Relaxed structures from a DFT study of the etch step (*CH2)(*O)2SiF + H2O(g) → (*CH2)(*O)SiF(OH) + *OH (H2O breaking the Si-O back bond; CH2 in place of one of the site's O neighbours) on α-cristobalite SiO2(101) with 4.9 single silanols per nm²

They can include metastable forms, forms that only their symmetry keeps from distorting, and reference structures, such as a clean host or a free molecule. Many lattices were held, and may come from another functional. Learned potentials proposed many of the starting structures, and made any amorphous part.

A slab (1 C, 1 F, 19 H, 63 O and 32 Si atoms), relaxed in r2SCAN+rVV10 with the first 40 atoms held:
116
Lattice="12.8567 0 0 -2.0524 12.6918 0 0 0 25" pbc="T T F"
H 7.08 2.814 6
H 3.353 5.987 6
H -0.375 9.16 6
H 8.755 12.333 6
H 1.73 0.184 6.474
H 10.859 3.357 6.474
H 7.132 6.53 6.474
H 3.405 9.703 6.474
O 5.86 1.102 7.332
O 2.133 4.275 7.332
O 11.262 7.448 7.332
O 7.535 10.621 7.332
Si 6.589 2.542 7.355
Si 2.862 5.715 7.355
Si -0.866 8.888 7.355
Si 8.264 12.061 7.355
Si 2.254 0.295 7.843
O 9.267 0.518 7.774
Si 11.383 3.467 7.843
O 5.539 3.691 7.774
Si 7.656 6.64 7.843
O 1.812 6.864 7.774
Si 3.929 9.813 7.843
O 10.941 10.037 7.774
O 0 2.816 7.898
O 9.129 5.989 7.898
O 5.402 9.162 7.898
O 1.675 12.335 7.898
Si 5.232 0.017 8.345
O 2.383 1.84 8.29
Si 1.505 3.19 8.345
O 11.512 5.013 8.29
Si 10.634 6.363 8.345
O 7.785 8.186 8.29
Si 6.907 9.536 8.345
O 4.058 11.358 8.29
O 7.806 2.577 8.414
O 4.078 5.75 8.414
O 0.351 8.923 8.414
O 9.481 12.096 8.414
Si 5.38 4.892 8.847
Si 10.775 11.238 8.847
Si 9.1 1.711 8.866
O 10.408 2.669 8.866
O 6.68 5.851 8.867
Si 1.651 8.065 8.851
O 2.953 9.02 8.869
O -0.773 12.186 8.869
O 5.239 0.62 9.836
O 1.587 3.871 9.807
O 10.698 7.014 9.816
O 6.879 10.215 9.816
O 5.203 4.311 10.345
O 10.531 10.651 10.335
O 8.887 1.138 10.365
O 1.463 7.483 10.351
O 0.377 2.053 11.192
O 9.3 5.265 11.174
Si 10.045 6.698 11.248
O 5.459 8.541 11.203
Si 4.622 0.355 11.3
Si 0.994 3.545 11.264
Si 6.227 9.99 11.278
O 1.727 11.653 11.299
O 3.636 1.6 11.635
O -0.12 4.661 11.633
O 8.993 7.868 11.603
O 11.048 0.78 11.835
O 5.251 11.148 11.78
Si 9.502 1.286 11.868
Si 5.738 4.513 11.859
Si 1.946 7.652 11.885
Si 11.061 10.777 11.855
O -0.341 10.089 11.99
O 7.213 3.911 12.075
O 3.435 7.061 12.112
O 5.844 6.093 12.218
Si 12.557 1.058 12.278
O 9.588 2.87 12.262
Si 8.766 4.248 12.327
Si 4.983 7.449 12.29
O 2.039 9.206 12.326
O -1.597 12.319 12.302
O 5.767 0.33 12.408
O 2.146 3.634 12.396
O 11.209 6.705 12.373
O 7.447 9.886 12.353
Si 1.163 10.568 12.35
Si -0.346 5.819 12.744
Si 8.741 9.007 12.72
Si 3.448 2.742 12.765
O 4.728 3.731 12.844
O 0.931 6.812 12.828
O 10.024 9.994 12.83
Si 4.954 12.213 13.115
C 8.686 0.307 13.195
H 7.333 12.168 13.361
O -0.187 1.763 13.753
O 8.97 4.982 13.777
O 5.236 8.135 13.782
O 1.257 11.277 13.818
H 4.822 9.677 13.884
O 4.585 10.643 14.044
H 8.74 0.931 14.094
H 9.872 4.937 14.13
H 6.162 8.082 14.082
O 8.355 8.277 14.134
H 0.69 1.702 14.158
O 3.107 2.071 14.209
O -0.705 5.121 14.174
H -0.394 4.215 14.292
H 8.689 7.378 14.253
H 3.693 1.359 14.492
F 6.541 0.115 14.635
H 0.844 10.815 14.552
H 4.341 10.83 14.959

A slab (1 C, 1 F, 19 H, 63 O and 32 Si atoms), relaxed in r2SCAN+rVV10 with the first 40 atoms held:
116
Lattice="12.8567 0 0 -2.0524 12.6918 0 0 0 25" pbc="T T F"
H 7.08 2.814 6
H 3.353 5.987 6
H -0.375 9.16 6
H 8.755 12.333 6
H 1.73 0.184 6.474
H 10.859 3.357 6.474
H 7.132 6.53 6.474
H 3.405 9.703 6.474
O 5.86 1.102 7.332
O 2.133 4.275 7.332
O 11.262 7.448 7.332
O 7.535 10.621 7.332
Si 6.589 2.542 7.355
Si 2.862 5.715 7.355
Si -0.866 8.888 7.355
Si 8.264 12.061 7.355
Si 2.254 0.295 7.843
O 9.267 0.518 7.774
Si 11.383 3.467 7.843
O 5.539 3.691 7.774
Si 7.656 6.64 7.843
O 1.812 6.864 7.774
Si 3.929 9.813 7.843
O 10.941 10.037 7.774
O 0 2.816 7.898
O 9.129 5.989 7.898
O 5.402 9.162 7.898
O 1.675 12.335 7.898
Si 5.232 0.017 8.345
O 2.383 1.84 8.29
Si 1.505 3.19 8.345
O 11.512 5.013 8.29
Si 10.634 6.363 8.345
O 7.785 8.186 8.29
Si 6.907 9.536 8.345
O 4.058 11.358 8.29
O 7.806 2.577 8.414
O 4.078 5.75 8.414
O 0.351 8.923 8.414
O 9.481 12.096 8.414
Si 1.65 8.064 8.847
Si 10.781 11.24 8.848
Si 9.099 1.712 8.87
O 10.408 2.667 8.865
Si 5.381 4.893 8.851
O 6.682 5.849 8.864
O 2.952 9.02 8.868
O -0.77 12.191 8.869
O 5.206 0.654 9.825
O 1.559 3.864 9.81
O 10.679 7.023 9.814
O 6.914 10.181 9.824
O 1.436 7.475 10.336
O 10.592 10.667 10.349
O 8.88 1.16 10.381
O 5.217 4.312 10.351
O 0.147 2.17 11.193
Si 0.879 3.61 11.242
O 9.167 5.413 11.217
O 5.637 8.361 11.229
Si 4.575 0.526 11.293
Si 10 6.801 11.253
Si 6.26 9.861 11.262
O 3.441 1.663 11.537
O 1.871 11.747 11.483
O -0.173 4.793 11.56
O 9.014 8.03 11.583
O 5.109 10.948 11.576
Si 9.431 1.404 11.895
Si 5.71 4.481 11.885
Si 1.959 7.656 11.855
Si 11.089 10.885 11.872
O 10.927 0.774 12.012
O 3.437 7.039 12.026
O 7.187 3.869 12.123
O -0.293 10.25 12.089
O 9.622 2.999 12.17
Si 12.458 1.136 12.316
Si 8.722 4.326 12.339
O 5.811 6.022 12.335
O 2.068 9.221 12.251
O -1.613 12.448 12.251
O 5.737 0.858 12.353
O 2.006 3.659 12.406
O 11.163 6.79 12.383
Si 4.978 7.402 12.359
O 7.435 9.977 12.384
Si 1.248 10.596 12.42
H 4.726 10.889 12.472
Si 3.325 2.775 12.721
Si -0.38 5.906 12.722
Si 8.764 9.129 12.746
O 4.646 3.694 12.81
O 0.913 6.878 12.822
O 10.035 10.134 12.846
H 6.786 12.239 13.246
C 8.498 0.591 13.272
Si 6.698 0.494 13.591
O -0.217 1.826 13.789
O 8.94 4.99 13.815
O 5.037 8.117 13.813
O 1.459 11.154 13.953
H 9.853 4.967 14.14
O -0.732 5.171 14.134
O 4.295 11.671 14.107
H 8.966 1.019 14.172
H 0.663 1.734 14.181
O 3.036 2.082 14.167
H 5.907 8.304 14.185
O 8.459 8.396 14.165
H -0.371 4.285 14.265
H 8.731 7.475 14.261
H 3.355 11.465 14.261
F 6.266 1.516 14.745
H 3.805 1.86 14.703
H 1.046 10.649 14.659

A slab (1 C, 1 F, 19 H, 63 O and 32 Si atoms), relaxed in r2SCAN+rVV10 with the first 40 atoms held:
116
Lattice="12.8567 0 0 -2.0524 12.6918 0 0 0 25" pbc="T T F"
H 7.08 2.814 6
H 3.353 5.987 6
H -0.375 9.16 6
H 8.755 12.333 6
H 1.73 0.184 6.474
H 10.859 3.357 6.474
H 7.132 6.53 6.474
H 3.405 9.703 6.474
O 5.86 1.102 7.332
O 2.133 4.275 7.332
O 11.262 7.448 7.332
O 7.535 10.621 7.332
Si 6.589 2.542 7.355
Si 2.862 5.715 7.355
Si -0.866 8.888 7.355
Si 8.264 12.061 7.355
Si 2.254 0.295 7.843
O 9.267 0.518 7.774
Si 11.383 3.467 7.843
O 5.539 3.691 7.774
Si 7.656 6.64 7.843
O 1.812 6.864 7.774
Si 3.929 9.813 7.843
O 10.941 10.037 7.774
O 0 2.816 7.898
O 9.129 5.989 7.898
O 5.402 9.162 7.898
O 1.675 12.335 7.898
Si 5.232 0.017 8.345
O 2.383 1.84 8.29
Si 1.505 3.19 8.345
O 11.512 5.013 8.29
Si 10.634 6.363 8.345
O 7.785 8.186 8.29
Si 6.907 9.536 8.345
O 4.058 11.358 8.29
O 7.806 2.577 8.414
O 4.078 5.75 8.414
O 0.351 8.923 8.414
O 9.481 12.096 8.414
Si 9.103 1.716 8.86
O 10.408 2.672 8.865
Si 5.379 4.892 8.855
O 6.679 5.85 8.865
Si 1.649 8.064 8.85
O 2.954 9.018 8.868
Si 10.778 11.238 8.852
O -0.773 12.191 8.866
O 5.248 0.634 9.834
O 1.563 3.868 9.807
O 10.675 7.034 9.81
O 6.908 10.16 9.834
O 1.439 7.473 10.34
O 10.551 10.674 10.348
O 8.903 1.151 10.366
O 5.204 4.319 10.359
O 0.189 2.165 11.203
O 9.133 5.443 11.194
Si 9.984 6.818 11.244
Si 4.552 0.394 11.266
Si 0.914 3.609 11.254
O 5.487 8.514 11.317
Si 6.254 9.942 11.289
O 1.681 11.692 11.25
O 3.561 1.632 11.575
O -0.142 4.785 11.59
O 9.005 8.054 11.578
O 5.235 11.152 11.612
Si 9.461 1.429 11.874
Si 5.689 4.513 11.894
Si 1.918 7.688 11.871
Si 11.07 10.87 11.87
O 10.947 0.799 12.029
O -0.341 10.186 12.049
O 9.624 3.031 12.114
O 7.173 3.916 12.133
O 3.386 7.056 12.102
O 2.048 9.251 12.243
O -1.606 12.434 12.245
Si 12.49 1.134 12.328
Si 8.717 4.349 12.318
O 5.775 6.079 12.29
O 5.699 0.399 12.41
O 2.07 3.655 12.387
O 11.137 6.77 12.378
Si 4.92 7.444 12.399
O 7.423 9.998 12.408
Si 1.186 10.618 12.37
Si 3.361 2.74 12.74
Si -0.397 5.908 12.732
O 4.66 3.7 12.844
O 0.869 6.912 12.837
Si 8.75 9.139 12.755
Si 4.964 12.232 12.792
O 10.009 10.148 12.859
C 8.404 0.664 13.184
H 7.965 1.473 13.783
O -0.174 1.826 13.796
O 8.959 4.99 13.8
O 1.384 11.28 13.829
H 9.091 0.128 13.85
O 5.018 8.08 13.9
O 2.989 2.001 14.143
H 9.875 4.969 14.115
O -0.752 5.177 14.146
F 4.618 11.396 14.105
H 0.724 1.774 14.156
H 5.908 8.251 14.24
O 8.41 8.387 14.157
H 3.362 1.122 14.297
H -0.4 4.288 14.279
H 8.764 7.501 14.293
H 1.891 10.713 14.466
H 3.591 9.278 14.835
O 2.8 9.547 15.33
H 2.34 8.723 15.52

A slab (1 C, 1 F, 19 H, 63 O and 32 Si atoms), relaxed in r2SCAN+rVV10 with the first 40 atoms held:
116
Lattice="12.8567 0 0 -2.0524 12.6918 0 0 0 25" pbc="T T F"
H 7.08 2.814 6
H 3.353 5.987 6
H -0.375 9.16 6
H 8.755 12.333 6
H 1.73 0.184 6.474
H 10.859 3.357 6.474
H 7.132 6.53 6.474
H 3.405 9.703 6.474
O 5.86 1.102 7.332
O 2.133 4.275 7.332
O 11.262 7.448 7.332
O 7.535 10.621 7.332
Si 6.589 2.542 7.355
Si 2.862 5.715 7.355
Si -0.866 8.888 7.355
Si 8.264 12.061 7.355
Si 2.254 0.295 7.843
O 9.267 0.518 7.774
Si 11.383 3.467 7.843
O 5.539 3.691 7.774
Si 7.656 6.64 7.843
O 1.812 6.864 7.774
Si 3.929 9.813 7.843
O 10.941 10.037 7.774
O 0 2.816 7.898
O 9.129 5.989 7.898
O 5.402 9.162 7.898
O 1.675 12.335 7.898
Si 5.232 0.017 8.345
O 2.383 1.84 8.29
Si 1.505 3.19 8.345
O 11.512 5.013 8.29
Si 10.634 6.363 8.345
O 7.785 8.186 8.29
Si 6.907 9.536 8.345
O 4.058 11.358 8.29
O 7.806 2.577 8.414
O 4.078 5.75 8.414
O 0.351 8.923 8.414
O 9.481 12.096 8.414
Si 1.649 8.062 8.849
Si 10.776 11.238 8.847
Si 9.106 1.716 8.861
O 10.409 2.674 8.865
Si 5.379 4.891 8.855
O 6.679 5.851 8.863
O 2.95 9.023 8.868
O -0.771 12.187 8.869
O 5.204 0.621 9.845
O 1.56 3.894 9.79
O 10.688 7.04 9.806
O 6.907 10.171 9.832
O 1.454 7.458 10.335
O 10.537 10.664 10.337
O 8.934 1.148 10.372
O 5.218 4.296 10.35
O 0.285 2.146 11.207
Si 0.943 3.622 11.247
O 9.174 5.428 11.186
Si 10.01 6.811 11.243
Si 4.584 0.445 11.323
O 5.503 8.524 11.315
Si 6.277 9.943 11.298
O 1.741 11.723 11.425
O -0.157 4.757 11.592
O 9.021 8.036 11.584
O 3.592 1.666 11.669
O 5.263 11.151 11.656
Si 11.087 10.846 11.845
Si 9.532 1.424 11.868
Si 5.736 4.515 11.874
Si 1.963 7.639 11.861
O 11.025 0.807 12.006
O -0.325 10.13 11.972
O 9.673 3.025 12.115
O 7.213 3.894 12.104
O 3.436 7.023 12.066
O 5.854 6.086 12.219
O 2.072 9.208 12.242
O -1.55 12.399 12.228
Si 12.572 1.117 12.325
O 2.116 3.739 12.347
Si 8.752 4.335 12.308
O 5.796 0.479 12.396
O 11.169 6.775 12.373
Si 4.966 7.427 12.39
O 7.462 9.998 12.401
Si 1.184 10.545 12.369
Si -0.379 5.892 12.728
Si 3.38 2.828 12.795
O 0.91 6.869 12.824
Si 8.777 9.126 12.757
Si 5.023 12.269 12.801
O 4.712 3.748 12.861
O 10.047 10.127 12.857
C 8.506 0.641 13.192
H 9.198 0.056 13.811
H 8.119 1.442 13.835
O -0.083 1.784 13.798
O 8.981 4.979 13.791
O 5.061 8.008 13.897
O 1.265 11.088 13.914
H 0.832 1.802 14.128
H 9.897 4.959 14.11
F 4.604 11.513 14.147
O 2.941 2.222 14.221
O -0.752 5.188 14.15
O 8.451 8.384 14.166
H 8.761 7.478 14.279
H 5.938 8.198 14.252
H -0.33 4.345 14.35
H 1.102 10.427 14.594
H 3.55 1.617 14.723
H 2.123 12.35 14.865
O 4.396 0.41 15.447
H 5.356 0.409 15.5

A slab (1 C, 1 F, 19 H, 63 O and 32 Si atoms), relaxed in r2SCAN+rVV10 with the first 40 atoms held:
116
Lattice="12.8567 0 0 -2.0524 12.6918 0 0 0 25" pbc="T T F"
H 7.08 2.814 6
H 3.353 5.987 6
H -0.375 9.16 6
H 8.755 12.333 6
H 1.73 0.184 6.474
H 10.859 3.357 6.474
H 7.132 6.53 6.474
H 3.405 9.703 6.474
O 5.86 1.102 7.332
O 2.133 4.275 7.332
O 11.262 7.448 7.332
O 7.535 10.621 7.332
Si 6.589 2.542 7.355
Si 2.862 5.715 7.355
Si -0.866 8.888 7.355
Si 8.264 12.061 7.355
Si 2.254 0.295 7.843
O 9.267 0.518 7.774
Si 11.383 3.467 7.843
O 5.539 3.691 7.774
Si 7.656 6.64 7.843
O 1.812 6.864 7.774
Si 3.929 9.813 7.843
O 10.941 10.037 7.774
O 0 2.816 7.898
O 9.129 5.989 7.898
O 5.402 9.162 7.898
O 1.675 12.335 7.898
Si 5.232 0.017 8.345
O 2.383 1.84 8.29
Si 1.505 3.19 8.345
O 11.512 5.013 8.29
Si 10.634 6.363 8.345
O 7.785 8.186 8.29
Si 6.907 9.536 8.345
O 4.058 11.358 8.29
O 7.806 2.577 8.414
O 4.078 5.75 8.414
O 0.351 8.923 8.414
O 9.481 12.096 8.414
Si 10.774 11.237 8.847
Si 9.105 1.716 8.858
O 10.409 2.672 8.866
Si 5.379 4.891 8.852
O 6.679 5.851 8.864
Si 1.65 8.063 8.857
O 2.953 9.022 8.866
O -0.772 12.185 8.869
O 5.22 0.615 9.847
O 1.572 3.877 9.802
O 10.686 7.039 9.807
O 6.909 10.173 9.831
O 5.221 4.289 10.345
O 10.5 10.663 10.329
O 8.919 1.146 10.366
O 1.468 7.481 10.353
O 0.266 2.134 11.199
O 9.171 5.425 11.182
Si 10.009 6.807 11.243
Si 4.577 0.407 11.311
Si 0.943 3.602 11.254
O 5.507 8.517 11.307
Si 6.281 9.934 11.295
O 1.76 11.682 11.401
O 3.587 1.635 11.65
O -0.144 4.746 11.598
O 9.017 8.028 11.589
O 5.263 11.141 11.659
Si 11.084 10.828 11.828
Si 9.527 1.422 11.854
Si 5.737 4.509 11.866
Si 1.957 7.671 11.89
O -0.334 10.108 11.889
O 11.01 0.785 11.984
O 9.678 3.021 12.101
O 7.215 3.891 12.106
O 3.433 7.053 12.104
O 5.841 6.078 12.217
O -1.557 12.384 12.209
Si 12.556 1.093 12.305
Si 8.756 4.331 12.303
O 2.054 9.229 12.295
O 5.775 0.455 12.411
O 2.102 3.678 12.38
O 11.168 6.761 12.372
Si 4.973 7.431 12.397
O 7.461 9.996 12.401
Si 1.135 10.558 12.399
Si -0.375 5.887 12.729
Si 3.396 2.791 12.778
O 4.713 3.726 12.844
O 0.909 6.861 12.828
Si 8.778 9.124 12.757
Si 5.029 12.272 12.782
O 10.05 10.117 12.854
C 8.497 0.653 13.184
H 9.187 0.078 13.813
H 8.096 1.458 13.814
O -0.119 1.757 13.786
O 8.993 4.961 13.79
O 5.132 8.017 13.898
O 0.973 11.082 13.909
H 0.779 1.717 14.148
H 9.915 4.957 14.092
O -0.755 5.169 14.147
O 3.023 2.148 14.219
H 6.031 8.163 14.219
O 8.431 8.387 14.166
F 4.622 11.519 14.153
H -0.361 4.304 14.313
H 8.796 7.507 14.311
H 1.575 11.688 14.37
H 3.648 1.532 14.638
H 3.4 12.424 15.14
O 4.597 0.119 15.393
H 2.413 12.59 16.32

A slab (1 C, 1 F, 19 H, 63 O and 32 Si atoms), relaxed in r2SCAN+rVV10 with the first 40 atoms held:
116
Lattice="12.8567 0 0 -2.0524 12.6918 0 0 0 25" pbc="T T F"
H 7.08 2.814 6
H 3.353 5.987 6
H -0.375 9.16 6
H 8.755 12.333 6
H 1.73 0.184 6.474
H 10.859 3.357 6.474
H 7.132 6.53 6.474
H 3.405 9.703 6.474
O 5.86 1.102 7.332
O 2.133 4.275 7.332
O 11.262 7.448 7.332
O 7.535 10.621 7.332
Si 6.589 2.542 7.355
Si 2.862 5.715 7.355
Si -0.866 8.888 7.355
Si 8.264 12.061 7.355
Si 2.254 0.295 7.843
O 9.267 0.518 7.774
Si 11.383 3.467 7.843
O 5.539 3.691 7.774
Si 7.656 6.64 7.843
O 1.812 6.864 7.774
Si 3.929 9.813 7.843
O 10.941 10.037 7.774
O 0 2.816 7.898
O 9.129 5.989 7.898
O 5.402 9.162 7.898
O 1.675 12.335 7.898
Si 5.232 0.017 8.345
O 2.383 1.84 8.29
Si 1.505 3.19 8.345
O 11.512 5.013 8.29
Si 10.634 6.363 8.345
O 7.785 8.186 8.29
Si 6.907 9.536 8.345
O 4.058 11.358 8.29
O 7.806 2.577 8.414
O 4.078 5.75 8.414
O 0.351 8.923 8.414
O 9.481 12.096 8.414
Si 9.104 1.716 8.858
O 10.408 2.672 8.864
Si 5.379 4.892 8.856
O 6.679 5.85 8.865
Si 1.648 8.065 8.851
O 2.955 9.017 8.869
Si 10.778 11.238 8.852
O -0.773 12.19 8.866
O 5.253 0.628 9.837
O 1.565 3.869 9.807
O 10.677 7.034 9.81
O 6.903 10.156 9.838
O 1.426 7.483 10.341
O 10.55 10.673 10.347
O 8.905 1.146 10.362
O 5.206 4.317 10.36
O 0.209 2.146 11.193
O 9.13 5.442 11.188
Si 9.987 6.812 11.242
Si 4.561 0.376 11.269
Si 0.92 3.597 11.253
O 5.499 8.501 11.326
Si 6.262 9.93 11.298
O 1.706 11.665 11.252
O 3.56 1.606 11.579
O -0.145 4.761 11.595
O 9.011 8.048 11.581
O 5.241 11.136 11.64
Si 9.475 1.431 11.863
Si 5.693 4.501 11.896
Si 1.914 7.67 11.872
Si 11.079 10.861 11.866
O 10.959 0.793 12.014
O -0.332 10.173 12.03
O 9.639 3.033 12.096
O 7.179 3.907 12.132
O 3.386 7.034 12.064
O -1.594 12.422 12.248
Si 12.501 1.123 12.32
Si 8.724 4.345 12.312
O 5.774 6.065 12.302
O 2.052 9.227 12.277
O 5.708 0.39 12.415
O 2.079 3.642 12.384
O 11.141 6.757 12.375
Si 4.911 7.427 12.393
O 7.435 9.992 12.413
Si 1.192 10.599 12.372
Si 3.365 2.721 12.739
Si -0.398 5.888 12.734
O 4.668 3.675 12.841
O 0.874 6.881 12.832
Si 8.762 9.131 12.76
Si 4.982 12.24 12.798
O 10.021 10.14 12.86
C 8.419 0.678 13.177
H 7.976 1.491 13.767
O -0.171 1.818 13.787
O 8.97 4.976 13.796
O 1.378 11.272 13.829
H 9.105 0.149 13.851
O 4.969 8.062 13.896
H 0.727 1.773 14.149
O 2.994 1.979 14.143
H 9.89 4.961 14.103
O -0.772 5.16 14.144
F 4.657 11.437 14.141
O 8.426 8.384 14.163
H 3.332 1.083 14.269
H -0.405 4.28 14.293
H 8.785 7.5 14.303
H 5.848 8.24 14.257
H 1.875 10.698 14.469
H 3.435 9.121 14.802
O 2.83 9.615 15.382
H 3.421 10.184 15.885

A slab (1 C, 1 F, 19 H, 63 O and 32 Si atoms), relaxed in r2SCAN+rVV10 with the first 40 atoms held:
116
Lattice="12.8567 0 0 -2.0524 12.6918 0 0 0 25" pbc="T T F"
H 7.08 2.814 6
H 3.353 5.987 6
H -0.375 9.16 6
H 8.755 12.333 6
H 1.73 0.184 6.474
H 10.859 3.357 6.474
H 7.132 6.53 6.474
H 3.405 9.703 6.474
O 5.86 1.102 7.332
O 2.133 4.275 7.332
O 11.262 7.448 7.332
O 7.535 10.621 7.332
Si 6.589 2.542 7.355
Si 2.862 5.715 7.355
Si -0.866 8.888 7.355
Si 8.264 12.061 7.355
Si 2.254 0.295 7.843
O 9.267 0.518 7.774
Si 11.383 3.467 7.843
O 5.539 3.691 7.774
Si 7.656 6.64 7.843
O 1.812 6.864 7.774
Si 3.929 9.813 7.843
O 10.941 10.037 7.774
O 0 2.816 7.898
O 9.129 5.989 7.898
O 5.402 9.162 7.898
O 1.675 12.335 7.898
Si 5.232 0.017 8.345
O 2.383 1.84 8.29
Si 1.505 3.19 8.345
O 11.512 5.013 8.29
Si 10.634 6.363 8.345
O 7.785 8.186 8.29
Si 6.907 9.536 8.345
O 4.058 11.358 8.29
O 7.806 2.577 8.414
O 4.078 5.75 8.414
O 0.351 8.923 8.414
O 9.481 12.096 8.414
Si 9.098 1.713 8.868
O 10.406 2.667 8.864
Si 5.379 4.89 8.858
O 6.681 5.846 8.863
Si 1.649 8.064 8.855
O 2.956 9.026 8.878
Si 10.782 11.24 8.851
O -0.769 12.191 8.866
O 5.246 0.661 9.82
O 1.559 3.881 9.799
O 10.66 7.01 9.822
O 6.905 10.152 9.834
O 8.872 1.145 10.369
O 5.191 4.315 10.359
O 1.44 7.505 10.355
O 10.595 10.672 10.352
O 0.155 2.178 11.168
Si 0.885 3.618 11.234
O 9.145 5.399 11.236
O 5.642 8.273 11.199
H 4.201 10.665 11.238
Si 4.579 0.451 11.268
Si 9.981 6.786 11.264
Si 6.249 9.777 11.258
O 1.918 11.636 11.31
O 3.426 1.555 11.538
O -0.164 4.799 11.566
O 9.001 8.026 11.596
O 5.057 10.816 11.66
Si 9.423 1.378 11.887
Si 5.665 4.423 11.908
Si 1.936 7.679 11.889
Si 11.091 10.904 11.877
O 10.932 0.784 11.986
O 7.159 3.846 12.112
O 3.415 7.062 12.061
O -0.289 10.287 12.094
O 9.583 2.971 12.186
O -1.617 12.468 12.247
Si 12.457 1.158 12.303
O 2.067 9.239 12.303
O 5.724 0.689 12.364
O 2.037 3.651 12.371
Si 8.69 4.304 12.351
O 5.734 5.953 12.413
O 11.144 6.776 12.391
Si 4.965 7.365 12.377
O 7.4 9.964 12.38
Si 1.252 10.634 12.419
Si 3.285 2.678 12.712
Si -0.394 5.9 12.735
Si 8.754 9.14 12.746
O 4.631 3.565 12.806
O 0.886 6.889 12.834
O 10.015 10.153 12.832
H 6.809 12.127 13.098
C 8.508 0.469 13.21
Si 6.718 0.363 13.592
O -0.221 1.871 13.762
O 8.899 4.959 13.828
O 5.096 8.162 13.788
H 4.557 10.836 13.87
O 1.403 11.318 13.882
H 8.989 0.825 14.135
H 0.674 1.81 14.133
O 2.865 1.964 14.114
O -0.741 5.149 14.137
H -0.408 4.249 14.249
H 9.802 4.917 14.173
H 5.972 8.192 14.194
O 8.418 8.433 14.17
H 2.318 11.347 14.227
H 3.253 1.109 14.332
O 4.211 11.635 14.29
H 8.828 7.584 14.366
F 6.352 1.435 14.706

A slab (1 C, 1 F, 19 H, 63 O and 32 Si atoms), relaxed in r2SCAN+rVV10 with the first 40 atoms held:
116
Lattice="12.8567 0 0 -2.0524 12.6918 0 0 0 25" pbc="T T F"
H 7.08 2.814 6
H 3.353 5.987 6
H -0.375 9.16 6
H 8.755 12.333 6
H 1.73 0.184 6.474
H 10.859 3.357 6.474
H 7.132 6.53 6.474
H 3.405 9.703 6.474
O 5.86 1.102 7.332
O 2.133 4.275 7.332
O 11.262 7.448 7.332
O 7.535 10.621 7.332
Si 6.589 2.542 7.355
Si 2.862 5.715 7.355
Si -0.866 8.888 7.355
Si 8.264 12.061 7.355
Si 2.254 0.295 7.843
O 9.267 0.518 7.774
Si 11.383 3.467 7.843
O 5.539 3.691 7.774
Si 7.656 6.64 7.843
O 1.812 6.864 7.774
Si 3.929 9.813 7.843
O 10.941 10.037 7.774
O 0 2.816 7.898
O 9.129 5.989 7.898
O 5.402 9.162 7.898
O 1.675 12.335 7.898
Si 5.232 0.017 8.345
O 2.383 1.84 8.29
Si 1.505 3.19 8.345
O 11.512 5.013 8.29
Si 10.634 6.363 8.345
O 7.785 8.186 8.29
Si 6.907 9.536 8.345
O 4.058 11.358 8.29
O 7.806 2.577 8.414
O 4.078 5.75 8.414
O 0.351 8.923 8.414
O 9.481 12.096 8.414
Si 5.382 4.893 8.85
Si 10.779 11.241 8.849
Si 9.096 1.711 8.867
O 10.407 2.664 8.865
O 6.682 5.848 8.864
Si 1.651 8.067 8.853
O 2.956 9.019 8.868
O -0.769 12.19 8.869
O 5.245 0.668 9.814
O 1.568 3.836 9.826
O 10.68 7.016 9.817
O 6.907 10.176 9.826
O 5.211 4.307 10.348
O 8.856 1.15 10.371
O 1.442 7.516 10.359
O 10.567 10.686 10.353
O 0.136 2.134 11.191
O 9.186 5.38 11.215
O 5.674 8.314 11.223
Si 4.574 0.462 11.252
Si 0.892 3.562 11.258
Si 10.011 6.773 11.258
Si 6.267 9.828 11.264
O 1.849 11.684 11.337
O 3.43 1.592 11.497
O -0.141 4.756 11.589
O 9.018 7.993 11.602
O 5.095 10.889 11.596
Si 9.412 1.374 11.884
Si 5.705 4.452 11.883
Si 1.959 7.676 11.887
Si 11.081 10.872 11.874
O 10.904 0.727 11.971
O 3.442 7.065 12.036
O -0.295 10.249 12.037
O 7.188 3.85 12.11
O 9.619 2.964 12.176
Si 12.421 1.109 12.31
Si 8.726 4.298 12.335
O 2.058 9.231 12.338
O -1.626 12.431 12.301
O 5.7 0.754 12.36
O 2.013 3.553 12.436
O 5.783 5.982 12.366
O 11.18 6.757 12.379
Si 4.99 7.386 12.367
O 7.446 9.96 12.377
Si 1.237 10.612 12.389
H 4.729 10.816 12.498
Si 3.351 2.681 12.699
Si -0.363 5.881 12.736
O 4.652 3.625 12.791
O 0.924 6.858 12.831
Si 8.767 9.105 12.753
O 10.042 10.104 12.848
H 6.782 12.207 13.239
C 8.483 0.557 13.26
Si 6.686 0.436 13.591
O 12.541 1.83 13.778
O 8.935 4.962 13.812
O 5.076 8.121 13.809
O 1.434 11.226 13.898
O 3.175 1.881 14.121
H 9.847 4.949 14.141
O -0.721 5.145 14.147
O 4.32 11.622 14.149
H 1.048 12.098 14.059
H 8.945 0.993 14.16
H -0.419 4.233 14.242
H 5.953 8.284 14.179
O 8.437 8.387 14.174
H 0.511 1.682 14.252
H 8.747 7.483 14.303
H 3.39 11.394 14.317
F 6.25 1.49 14.717
H 3.928 1.968 14.719
